Relaxed structures from a DFT study of the reaction Y* + WF6(g) → [1 W in Y's place, with 3 F adsorbed]* + YF3(g) at a top Y atom (originally bonded to 5 O) on bare bixbyite Y2O3(111)

They can include metastable forms and reference structures, such as a clean host or a free molecule. Learned potentials proposed many of the starting structures, and made any amorphous part.

A slab (F3O72WY47), relaxed in r2SCAN+rVV10 with the first 40 atoms held:
123
Lattice="14.9658 0 0 -7.4829 12.9608 0 0 0 27.5" pbc="T T F"
O -0.028 6.558 6
O -1.793 9.699 6
O 1.81 9.658 6
O 3.585 6.307 6.317
O -3.818 6.697 6.316
O 0.222 12.912 6.317
O 9.199 3.11 6.449
O 7.665 6.412 6.45
O 10.955 0.029 6.457
O 5.573 3.434 6.451
O 2.027 3.454 6.459
O 9.457 9.473 6.458
Y -0.003 8.639 6.75
Y 7.278 2.026 6.811
Y 9.565 5.29 6.811
Y 5.596 5.64 6.811
Y -1.866 5.791 6.893
Y 3.394 8.45 6.894
Y -1.538 11.675 6.894
Y 11.103 2.109 7.04
Y 3.754 2.286 7.041
Y 1.62 5.534 7.039
Y 7.582 8.562 7.041
Y -3.504 8.785 7.039
Y 1.873 11.597 7.039
Y 0.318 2.337 7.259
Y -5.621 11.512 7.259
Y 5.294 12.068 7.259
O 1.976 0.774 7.368
O 13.301 1.325 7.368
O 7.161 10.857 7.368
O 5.379 0.816 7.641
O 11.563 4.25 7.64
O 5.496 7.889 7.642
O -0.355 4.382 7.806
O 3.86 10.463 7.805
O -3.515 11.071 7.805
O -1.696 7.598 8.076
O 1.743 7.694 8.076
O -0.058 10.624 8.076
O 7.572 2.296 8.974
O 5.68 5.268 8.966
O 9.219 5.366 9.007
O 10.974 1.954 9.221
O 3.65 2.468 9.216
O 7.809 8.554 9.227
O 2.015 5.121 9.336
O 2.027 12.126 9.335
O 0.254 2.081 9.446
O -4.051 8.636 9.374
O -5.81 11.674 9.441
O 5.52 12.157 9.453
Y 5.583 1.298 9.835
Y 11.078 4.226 9.792
Y 5.803 7.466 9.832
Y 2.122 0.897 9.887
Y 13.1 1.393 9.888
Y 7.199 10.659 9.878
Y 0.017 4.314 9.999
Y 7.415 4.352 9.956
Y -3.754 10.793 10.015
Y 3.739 10.789 10.004
Y 9.09 1.128 10.114
Y 3.929 4.477 10.195
Y 1.835 7.262 10.216
Y -2.072 7.743 10.214
Y 0.252 10.88 10.22
Y 9.39 7.285 10.254
O -0.241 6.464 10.608
O 1.984 9.491 10.591
O -1.744 9.939 10.625
O 4.037 0.002 10.692
O -2.022 3.513 10.663
O 5.443 9.464 10.686
O 7.206 0.04 10.87
O 11.359 6.194 10.88
O 3.936 6.699 10.861
O 5.833 3.198 11.074
O 7.347 6.32 11.052
O 9.286 3.396 11.163
O 1.684 1.096 12.024
O 7.569 10.922 12.013
O 12.983 1.017 12.065
O 0.267 4.138 12.187
O -4.043 10.59 12.188
O 3.634 11.182 12.184
O 9.48 1.047 12.265
O 3.454 4.267 12.294
O 9.47 7.645 12.424
O 1.628 7.465 12.531
O -1.779 7.813 12.553
O 0.209 10.651 12.588
Y 2.175 9.601 12.819
Y -1.629 3.144 12.947
Y -0.155 6.205 12.861
Y -2.018 10.035 12.872
W 9.302 2.973 12.988
Y 5.627 9.957 12.993
Y -4.004 12.866 13.008
Y 3.611 6.45 13.112
Y -3.555 6.69 13.092
Y 0.085 12.784 13.089
Y 5.313 3.39 13.182
Y 7.553 6.603 13.202
Y 11.404 0.026 13.298
Y 1.824 2.976 13.315
Y 9.132 9.859 13.294
Y 7.464 12.952 13.284
O 9.156 4.738 13.457
O 3.989 8.573 13.529
O -1.928 12.18 13.531
O 7.688 2.382 13.62
O -2.055 5.205 13.582
O 5.656 5.512 13.615
O 10.907 2.587 13.729
O 7.249 8.641 13.737
O 3.81 1.982 13.796
O -0.078 2.084 14.039
O 5.631 11.914 14.033
O -5.708 11.918 14.052
F 1.787 5.294 14.195
F -3.718 8.758 14.216
F 1.948 12.153 14.272

A slab (F3O72WY47), relaxed in r2SCAN+rVV10 with the first 40 atoms held:
123
Lattice="14.9658 0 0 -7.4829 12.9608 0 0 0 27.5" pbc="T T F"
O -0.028 6.558 6
O -1.793 9.699 6
O 1.81 9.658 6
O 3.585 6.307 6.317
O -3.818 6.697 6.316
O 0.222 12.912 6.317
O 9.199 3.11 6.449
O 7.665 6.412 6.45
O 10.955 0.029 6.457
O 5.573 3.434 6.451
O 2.027 3.454 6.459
O 9.457 9.473 6.458
Y -0.003 8.639 6.75
Y 7.278 2.026 6.811
Y 9.565 5.29 6.811
Y 5.596 5.64 6.811
Y -1.866 5.791 6.893
Y 3.394 8.45 6.894
Y -1.538 11.675 6.894
Y 11.103 2.109 7.04
Y 3.754 2.286 7.041
Y 1.62 5.534 7.039
Y 7.582 8.562 7.041
Y -3.504 8.785 7.039
Y 1.873 11.597 7.039
Y 0.318 2.337 7.259
Y -5.621 11.512 7.259
Y 5.294 12.068 7.259
O 1.976 0.774 7.368
O 13.301 1.325 7.368
O 7.161 10.857 7.368
O 5.379 0.816 7.641
O 11.563 4.25 7.64
O 5.496 7.889 7.642
O -0.355 4.382 7.806
O 3.86 10.463 7.805
O -3.515 11.071 7.805
O -1.696 7.598 8.076
O 1.743 7.694 8.076
O -0.058 10.624 8.076
O 7.549 2.302 8.964
O 5.684 5.276 8.981
O 9.206 5.343 8.985
O 10.991 1.926 9.201
O 3.649 2.474 9.222
O 7.801 8.568 9.213
O 2.033 12.112 9.314
O 1.999 5.131 9.357
O -4.041 8.65 9.351
O -5.802 11.666 9.449
O 5.514 12.16 9.442
O 0.261 2.093 9.45
Y 5.584 1.309 9.836
Y 11.062 4.206 9.776
Y 7.182 10.667 9.837
Y 2.127 0.904 9.895
Y 13.108 1.394 9.88
Y 5.825 7.457 9.861
Y 0 4.329 10.009
Y 7.427 4.367 9.991
Y -3.759 10.789 10.026
Y 3.745 10.787 9.997
Y 9.085 1.129 10.056
Y 3.93 4.488 10.201
Y 1.819 7.263 10.23
Y 9.379 7.296 10.203
Y -2.132 7.727 10.235
Y 0.287 10.892 10.192
O 1.996 9.487 10.587
O -1.713 9.926 10.601
O -2.024 3.508 10.659
O -0.293 6.498 10.66
O 5.447 9.473 10.676
O -3.441 12.949 10.7
O 7.215 0.048 10.853
O 11.321 6.153 10.852
O 3.929 6.717 10.865
O 5.834 3.199 11.085
O 9.294 3.3 11.064
O 7.403 6.331 11.087
O 1.716 1.136 12.028
O 7.534 11.009 11.963
O 13.025 1.013 12.058
O 9.523 1.02 12.202
O 0.277 4.18 12.196
O 3.638 11.19 12.182
O 3.49 4.303 12.311
O 9.539 7.867 12.268
O -3.968 10.57 12.265
O 1.607 7.473 12.55
O 0.263 10.699 12.557
O -1.984 7.862 12.733
Y 2.188 9.596 12.811
Y -1.89 10.096 12.781
W 9.371 2.915 12.912
Y -1.608 3.14 12.937
Y -0.214 6.233 12.896
Y 5.598 9.988 12.972
Y -3.971 12.896 13.023
Y 3.651 6.468 13.121
Y 11.216 6.478 13.104
Y 0.122 12.835 13.074
Y 5.351 3.444 13.192
O 9.345 4.711 13.192
Y 9.024 9.942 13.159
Y -0.015 0.043 13.28
Y 11.428 0.041 13.295
Y 1.852 3.017 13.325
Y 7.726 6.68 13.314
O 3.988 8.596 13.537
O -1.877 12.218 13.53
O 7.762 2.407 13.603
O -2.074 5.169 13.558
O 5.735 5.565 13.611
O 10.96 2.523 13.695
O 7.234 8.708 13.669
O 3.845 2.016 13.799
O -0.047 2.115 14.045
O 5.645 11.936 14.033
O -5.704 11.952 14.019
F 1.816 5.305 14.212
F 1.958 12.231 14.283
F 9.649 6.888 14.667
